Relaxed crystal structures

CdMn2SnO6 (R3), relaxed in r2SCAN:
{"group": "R3", "cell": {"a": 5.248, "c": 14.334}, "sites": [["Cd", "3a", 0, 0, 0], ["Mn", "3a", 0, 0, 0.2151], ["Mn", "3a", 0, 0, 0.7274], ["Sn", "3a", 0, 0, 0.521], ["O", "9b", 0.0375, 0.3609, 0.7978], ["O", "9b", 0.0698, 0.7314, 0.2859]]}

Cd2MnSnO6 (R3), relaxed in r2SCAN:
{"group": "R3", "cell": {"a": 5.301, "c": 14.902}, "sites": [["Cd", "3a", 0, 0, 0], ["Mn", "3a", 0, 0, 0.209], ["Cd", "3a", 0, 0, 0.732], ["Sn", "3a", 0, 0, 0.5233], ["O", "9b", 0.0359, 0.3921, 0.7946], ["O", "9b", 0.0509, 0.7225, 0.2757]]}

SrBiVO5 (P-1), relaxed in r2SCAN:
{"group": "P-1", "cell": {"a": 5.826, "b": 7.067, "c": 7.164, "alpha": 105.28, "beta": 111.26, "gamma": 99.52}, "sites": [["Sr", "2i", 0.1853, 0.1131, 0.326], ["Bi", "2i", 0.4112, 0.7475, 0.9697], ["V", "2i", 0.1801, 0.6568, 0.3711], ["O", "2i", 0.0464, 0.4059, 0.2026], ["O", "2i", 0.0482, 0.2255, 0.6301], ["O", "2i", 0.2596, 0.9976, 0.9698], ["O", "2i", 0.3714, 0.6718, 0.6255], ["O", "2i", 0.3863, 0.8029, 0.3047]]}

LiMnTiO4 (C2/c), relaxed in r2SCAN:
{"group": "C2/c", "cell": {"a": 8.176, "b": 8.189, "c": 5.955, "beta": 132.58}, "sites": [["Li", "4e", 0, 0.3753, 0.25], ["Mn", "4c", 0.25, 0.25, 0], ["Ti", "4a", 0, 0, 0], ["O", "8f", 0.0188, 0.2347, 0.0015], ["O", "8f", 0.2196, 0.0114, 0.9575]]}

LiMnTiO4 (P4322), relaxed in r2SCAN:
{"group": "P4_322", "cell": {"a": 5.789, "c": 8.761}, "sites": [["Li", "4c", 0.2463, 0.2463, 0.625], ["Mn", "4a", 0, 0.252, 0], ["Ti", "4b", 0.5, 0.2401, 0], ["O", "8d", 0.2486, 0.033, 0.9995], ["O", "8d", 0.2489, 0.4787, 0.0199]]}

CdMnSn2O6 (R3), relaxed in r2SCAN:
{"group": "R3", "cell": {"a": 5.425, "c": 14.699}, "sites": [["Cd", "3a", 0, 0, 0], ["Sn", "3a", 0, 0, 0.2142], ["Mn", "3a", 0, 0, 0.7301], ["Sn", "3a", 0, 0, 0.5197], ["O", "9b", 0.0215, 0.3655, 0.7912], ["O", "9b", 0.0603, 0.7039, 0.2809]]}
